Relaxed structures: Im-3m Nb(111) on Fm-3m SrF2(110)

5 cells of Nb(111) on 4 of SrF2(110), with [1-21] along [1-10]; the film is strained by +1.2% and −0.9% in the plane and −0.1% along its normal. The learned potential PET-MAD placed the film on the substrate, for up to three pairs of terminations. DFT then relaxed up to 6 Å on each side of the interface, with the rest of the substrate held and the rest of the film rigid, and the same atoms of each slab alone.

The interface (F72Nb65Sr36), relaxed in r2SCAN+rVV10:
173
Lattice="-8.1655 0 0 -4.0827 -11.5477 0 0 0 43.2" pbc="T T F"
F -10.206 -10.194 6.839
F -6.123 -10.194 6.839
F -10.206 -7.129 6.832
F -6.123 -7.129 6.832
F -6.123 -4.42 6.839
F -2.04 -4.42 6.839
F -6.123 -1.355 6.832
F -2.04 -1.355 6.832
Sr -8.166 -5.774 6.967
Sr -4.083 -5.774 6.967
Sr -4.083 0 6.967
Sr 0 0 6.967
Sr -10.208 -8.661 8.791
Sr -6.125 -8.661 8.791
Sr -6.125 -2.887 8.791
Sr -2.042 -2.887 8.791
F -8.165 -10.101 8.879
F -4.082 -10.101 8.879
F -8.165 -7.221 8.877
F -4.082 -7.221 8.877
F -8.165 -4.327 8.879
F -4.082 -4.327 8.879
F -8.165 -1.448 8.877
F -4.082 -1.448 8.877
F -10.207 -10.102 10.881
F -6.124 -10.102 10.881
F -10.206 -7.222 10.88
F -6.123 -7.222 10.88
Sr -8.166 -5.774 10.916
Sr -4.083 -5.774 10.916
F -6.124 -4.328 10.881
F -2.041 -4.328 10.881
F -6.123 -1.448 10.88
F -2.041 -1.448 10.88
Sr -4.083 0 10.916
Sr -0.001 0 10.916
F -8.166 -10.104 12.937
F -4.083 -10.104 12.937
Sr -10.207 -8.661 12.937
Sr -6.124 -8.661 12.937
F -8.165 -7.217 12.937
F -4.083 -7.217 12.937
F -8.165 -4.33 12.937
F -4.083 -4.33 12.937
Sr -6.124 -2.887 12.937
Sr -2.041 -2.887 12.937
F -8.165 -1.444 12.937
F -4.083 -1.444 12.937
F -10.207 -10.104 14.978
F -6.124 -10.104 14.978
F -10.207 -7.217 14.978
F -6.124 -7.217 14.978
Sr -8.166 -5.774 14.978
Sr -4.083 -5.774 14.978
F -6.124 -4.33 14.978
F -2.041 -4.33 14.978
F -6.124 -1.444 14.978
F -2.041 -1.444 14.978
Sr -4.083 0 14.978
Sr 0 0 14.978
F -8.166 -10.104 17.02
F -4.083 -10.104 17.02
Sr -10.207 -8.661 17.02
Sr -6.124 -8.661 17.02
F -8.165 -7.217 17.02
F -4.083 -7.217 17.02
F -8.165 -4.33 17.02
F -4.083 -4.33 17.02
Sr -6.124 -2.887 17.02
Sr -2.041 -2.887 17.02
F -8.165 -1.444 17.02
F -4.083 -1.444 17.02
F -10.198 -10.136 19.048
F -6.121 -10.119 19.009
F -10.205 -7.209 19.011
F -6.115 -7.192 19.045
Sr -8.164 -5.762 19.035
Sr -8.166 -0.016 19.039
Sr -4.077 -5.761 19.062
F -6.121 -4.306 19.096
F -2.04 -4.322 19.081
F -6.121 -1.469 19.112
F -2.04 -1.46 19.084
Sr -4.075 -0.017 19.065
F -4.165 -10.078 21.017
F -8.246 -7.259 21.006
F -8.041 -10.128 21.073
Sr -10.195 -8.721 21.063
Sr -6.112 -8.613 21.055
F -3.961 -7.208 21.068
F -8.13 -4.334 21.1
F -4.122 -4.312 21.135
Sr -2.034 -2.905 21.138
F -8.159 -1.441 21.123
Sr -6.133 -2.885 21.232
F -4.089 -1.467 21.159
F -10.177 -10.341 22.774
F -6.099 -7.013 22.78
Sr -4.113 -11.447 23.022
Sr -8.194 -5.886 23.002
Sr -4.032 -5.777 23.111
F -2.001 -4.34 23.117
Sr -4.023 -0.011 23.126
F -1.986 -1.565 23.246
F -6.134 -10.004 23.258
F -10.209 -7.342 23.268
F -6.182 -4.425 23.373
F -6.177 -1.355 23.385
Nb -1.95 -2.789 25.306
Nb -6.184 -9.558 25.437
Nb -10.249 -7.684 25.449
Nb -6.287 -4.865 25.552
Nb -6.259 -0.864 25.56
Nb -8.944 -9.845 26.275
Nb -4.857 -7.42 26.288
Nb -8.99 -5.189 26.308
Nb -0.811 -0.491 26.334
Nb -4.755 -2.876 26.371
Nb -3.529 -9.802 27.077
Nb -7.61 -7.449 27.061
Nb -3.498 -5.218 27.103
Nb -7.633 -2.857 27.11
Nb -3.506 -0.511 27.083
Nb -6.237 -9.75 28.133
Nb -10.311 -7.512 28.143
Nb -2.161 -2.854 28.077
Nb -6.222 -5.149 28.186
Nb -6.217 -0.57 28.186
Nb -8.963 -5.176 29.042
Nb -0.796 -0.562 29.045
Nb -8.947 -9.795 29.051
Nb -4.868 -7.492 29.051
Nb -4.864 -2.873 29.081
Nb -3.509 -9.802 30.016
Nb -7.588 -7.504 30.01
Nb -3.498 -5.184 30.025
Nb -7.609 -2.887 30.011
Nb -3.495 -0.566 30.02
Nb -6.228 -9.816 30.963
Nb -10.311 -7.506 30.963
Nb -6.228 -5.196 30.963
Nb -2.146 -2.887 30.963
Nb -6.228 -0.577 30.963
Nb -8.959 -9.815 31.904
Nb -4.877 -7.506 31.904
Nb -8.959 -5.196 31.904
Nb -4.877 -2.886 31.904
Nb -0.794 -0.577 31.904
Nb -3.525 -9.815 32.861
Nb -7.608 -7.505 32.861
Nb -3.525 -5.195 32.861
Nb -7.608 -2.886 32.861
Nb -3.525 -0.576 32.861
Nb -6.249 -9.812 33.773
Nb -10.332 -7.503 33.773
Nb -6.249 -5.193 33.773
Nb -2.167 -2.884 33.773
Nb -6.249 -0.574 33.773
Nb -8.969 -9.814 34.834
Nb -4.887 -7.504 34.834
Nb -8.969 -5.195 34.834
Nb -4.887 -2.885 34.834
Nb -0.804 -0.576 34.834
Nb -3.533 -9.816 35.641
Nb -7.615 -7.507 35.641
Nb -3.533 -5.197 35.641
Nb -7.615 -2.888 35.641
Nb -3.533 -0.578 35.641
Nb -6.262 -9.81 36.334
Nb -10.345 -7.501 36.334
Nb -6.262 -5.191 36.334
Nb -2.179 -2.882 36.334
Nb -6.262 -0.572 36.334

The strained slab of Im-3m Nb(111) alone (Nb65), relaxed in r2SCAN+rVV10:
65
Lattice="-8.1655 0 0 -4.0827 -11.5477 0 0 0 24" pbc="T T F"
Nb -6.187 -9.794 6.675
Nb -10.27 -7.491 6.675
Nb -6.191 -5.178 6.675
Nb -2.106 -2.868 6.674
Nb -6.191 -0.56 6.675
Nb -8.919 -9.797 7.347
Nb -4.836 -7.488 7.346
Nb -8.92 -5.178 7.346
Nb -4.836 -2.869 7.347
Nb -0.754 -0.559 7.346
Nb -3.483 -9.801 8.148
Nb -7.565 -7.492 8.148
Nb -3.483 -5.183 8.149
Nb -7.566 -2.872 8.148
Nb -3.483 -0.562 8.149
Nb -6.195 -9.794 9.216
Nb -10.278 -7.486 9.216
Nb -6.196 -5.176 9.216
Nb -2.113 -2.866 9.216
Nb -6.196 -0.556 9.216
Nb -8.923 -9.799 10.102
Nb -4.84 -7.49 10.102
Nb -8.923 -5.181 10.103
Nb -4.84 -2.871 10.103
Nb -0.757 -0.561 10.103
Nb -3.481 -9.812 11.059
Nb -7.563 -7.502 11.058
Nb -3.481 -5.192 11.058
Nb -7.564 -2.883 11.058
Nb -3.481 -0.573 11.058
Nb -6.213 -9.815 12
Nb -10.295 -7.506 12
Nb -6.213 -5.196 12
Nb -2.13 -2.887 12
Nb -6.213 -0.577 12
Nb -8.944 -9.815 12.941
Nb -4.861 -7.505 12.941
Nb -8.944 -5.196 12.941
Nb -4.861 -2.886 12.941
Nb -0.778 -0.577 12.941
Nb -3.51 -9.814 13.898
Nb -7.592 -7.505 13.898
Nb -3.51 -5.195 13.898
Nb -7.592 -2.886 13.898
Nb -3.51 -0.576 13.898
Nb -6.234 -9.812 14.811
Nb -10.316 -7.502 14.811
Nb -6.234 -5.193 14.811
Nb -2.151 -2.883 14.811
Nb -6.234 -0.574 14.811
Nb -8.954 -9.814 15.871
Nb -4.871 -7.504 15.871
Nb -8.954 -5.195 15.871
Nb -4.871 -2.885 15.871
Nb -0.788 -0.576 15.871
Nb -3.517 -9.816 16.679
Nb -7.6 -7.507 16.679
Nb -3.517 -5.197 16.679
Nb -7.6 -2.888 16.679
Nb -3.517 -0.578 16.679
Nb -6.246 -9.81 17.371
Nb -10.329 -7.501 17.371
Nb -6.246 -5.191 17.371
Nb -2.164 -2.882 17.371
Nb -6.246 -0.572 17.371
